Relaxed surfaces of ZrPt3 (P63/mmc)

Miller indices refer to the conventional cell with roughly a = 5.7 Å, c = 13.9 Å. A slab's termination, or an adsorbate's site, needn't be the most stable one. Unless it was free, the lattice is the bulk crystal's, which may come from another functional.

A (0001) slab (18 Pt and 6 Zr atoms), relaxed in RPBE:
24
Lattice="5.7537 0 0 -2.8769 4.9829 0 0 0 26.7846" pbc="T T F"
Pt 0 1.621 7.507
Pt -1.473 4.172 7.507
Pt 1.473 4.172 7.507
Zr 2.877 1.661 7.665
Zr 0 0 9.738
Pt -1.416 2.504 9.895
Pt 1.416 2.504 9.895
Pt 0 4.957 9.895
Pt 0 1.652 12.229
Zr 2.877 1.661 12.175
Pt -1.447 4.157 12.229
Pt 1.447 4.157 12.229
Pt 1.43 0.826 14.555
Pt 4.323 0.826 14.555
Zr 0 3.322 14.609
Pt 2.877 3.331 14.555
Pt 2.877 0.026 16.89
Pt 1.461 2.478 16.89
Pt 4.293 2.478 16.89
Zr 0 0 17.047
Zr 0 3.322 19.12
Pt 1.404 0.811 19.278
Pt 4.35 0.811 19.278
Pt 2.877 3.361 19.278

A (0001) slab with O added as an adsorbate (1 O, 18 Pt and 6 Zr atoms), relaxed in RPBE with the first 16 atoms held:
25
Lattice="5.7537 0 0 -2.8769 4.9829 0 0 0 26.7846" pbc="T T F"
Pt 0 1.621 6.257
Pt -1.473 4.172 6.257
Pt 1.473 4.172 6.257
Zr 2.877 1.661 6.415
Zr 0 0 8.488
Pt -1.416 2.504 8.645
Pt 1.416 2.504 8.645
Pt 0 4.957 8.645
Zr 2.877 1.661 10.925
Pt 0 1.652 10.979
Pt -1.447 4.157 10.979
Pt 1.447 4.157 10.979
Pt 1.43 0.826 13.305
Pt 4.323 0.826 13.305
Pt 2.877 3.331 13.305
Zr 0 3.322 13.359
Pt -1.433 2.492 15.618
Pt 1.433 2.492 15.618
Pt 2.877 0.103 15.685
Zr 2.877 4.966 15.733
Pt 2.877 3.29 17.924
Pt 1.461 0.728 17.988
Pt 4.293 0.728 17.988
Zr 0 3.248 18.031
O 0 1.71 19.314

A (0001) slab with O added as an adsorbate (1 O, 18 Pt and 6 Zr atoms), relaxed in RPBE with the first 16 atoms held:
25
Lattice="5.7537 0 0 -2.8769 4.9829 0 0 0 26.7846" pbc="T T F"
Pt 0 1.621 6.257
Pt -1.473 4.172 6.257
Pt 1.473 4.172 6.257
Zr 2.877 1.661 6.415
Zr 0 0 8.488
Pt -1.416 2.504 8.645
Pt 1.416 2.504 8.645
Pt 0 4.957 8.645
Zr 2.877 1.661 10.925
Pt 0 1.652 10.979
Pt -1.447 4.157 10.979
Pt 1.447 4.157 10.979
Pt 1.43 0.826 13.305
Pt 4.323 0.826 13.305
Pt 2.877 3.331 13.305
Zr 0 3.322 13.359
Pt 2.876 0.021 15.618
Pt 1.46 2.479 15.618
Pt 4.296 2.482 15.618
Zr 5.751 0.001 15.75
Pt 1.422 0.83 17.936
Pt 4.323 0.826 17.935
Pt 2.87 3.336 17.936
Zr -0.008 3.327 18.415
O -0.083 3.37 20.179

A (0001) slab with CO added as an adsorbate (1 C, 1 O, 18 Pt and 6 Zr atoms), relaxed in RPBE with the first 16 atoms held:
26
Lattice="5.7537 0 0 -2.8769 4.9829 0 0 0 26.7846" pbc="T T F"
Pt 0 1.621 6.257
Pt -1.473 4.172 6.257
Pt 1.473 4.172 6.257
Zr 2.877 1.661 6.415
Zr 0 0 8.488
Pt -1.416 2.504 8.645
Pt 1.416 2.504 8.645
Pt 0 4.957 8.645
Zr 2.877 1.661 10.925
Pt 0 1.652 10.979
Pt -1.447 4.157 10.979
Pt 1.447 4.157 10.979
Pt 1.43 0.826 13.305
Pt 4.323 0.826 13.305
Pt 2.877 3.331 13.305
Zr 0 3.322 13.359
Pt 1.443 2.489 15.629
Pt 2.88 0.047 15.682
Zr 5.743 0.006 15.726
Pt 4.276 2.465 15.682
Zr -0.054 3.353 17.863
Pt 1.307 0.872 17.98
Pt 2.775 3.415 17.98
Pt 4.152 0.924 18.202
C 4.167 0.916 20.079
O 4.221 0.881 21.236

A (0001) slab with CO added as an adsorbate (1 C, 1 O, 18 Pt and 6 Zr atoms), relaxed in RPBE with the first 16 atoms held:
26
Lattice="5.7537 0 0 -2.8769 4.9829 0 0 0 26.7846" pbc="T T F"
Pt 0 1.621 6.257
Pt -1.473 4.172 6.257
Pt 1.473 4.172 6.257
Zr 2.877 1.661 6.415
Zr 0 0 8.488
Pt -1.416 2.504 8.645
Pt 1.416 2.504 8.645
Pt 0 4.957 8.645
Zr 2.877 1.661 10.925
Pt 0 1.652 10.979
Pt -1.447 4.157 10.979
Pt 1.447 4.157 10.979
Pt 1.43 0.826 13.305
Pt 4.323 0.826 13.305
Pt 2.877 3.331 13.305
Zr 0 3.322 13.359
Pt 1.449 2.471 15.647
Pt 4.305 2.471 15.647
Pt 2.877 0.05 15.698
Zr 2.877 4.969 15.718
Zr 0 3.354 17.879
Pt 2.877 3.3 17.978
Pt 1.423 0.823 18.103
Pt 4.33 0.823 18.103
C 0 0.854 19.585
O 0 0.847 20.771

A (0001) slab with CO added as an adsorbate (1 C, 1 O, 18 Pt and 6 Zr atoms), relaxed in RPBE with the first 16 atoms held:
26
Lattice="5.7537 0 0 -2.8769 4.9829 0 0 0 26.7846" pbc="T T F"
Pt 0 1.621 6.257
Pt -1.473 4.172 6.257
Pt 1.473 4.172 6.257
Zr 2.877 1.661 6.415
Zr 0 0 8.488
Pt -1.416 2.504 8.645
Pt 1.416 2.504 8.645
Pt 0 4.957 8.645
Zr 2.877 1.661 10.925
Pt 0 1.652 10.979
Pt -1.447 4.157 10.979
Pt 1.447 4.157 10.979
Pt 1.43 0.826 13.305
Pt 4.323 0.826 13.305
Pt 2.877 3.331 13.305
Zr 0 3.322 13.359
Zr 0 0 15.709
Pt 2.877 0.028 15.666
Pt 1.462 2.477 15.665
Pt 4.291 2.477 15.665
Zr 0 3.321 17.859
Pt 1.424 0.821 18.093
Pt 4.33 0.821 18.092
Pt 2.877 3.337 18.092
C -2.87 4.982 19.478
O -2.874 4.98 20.672
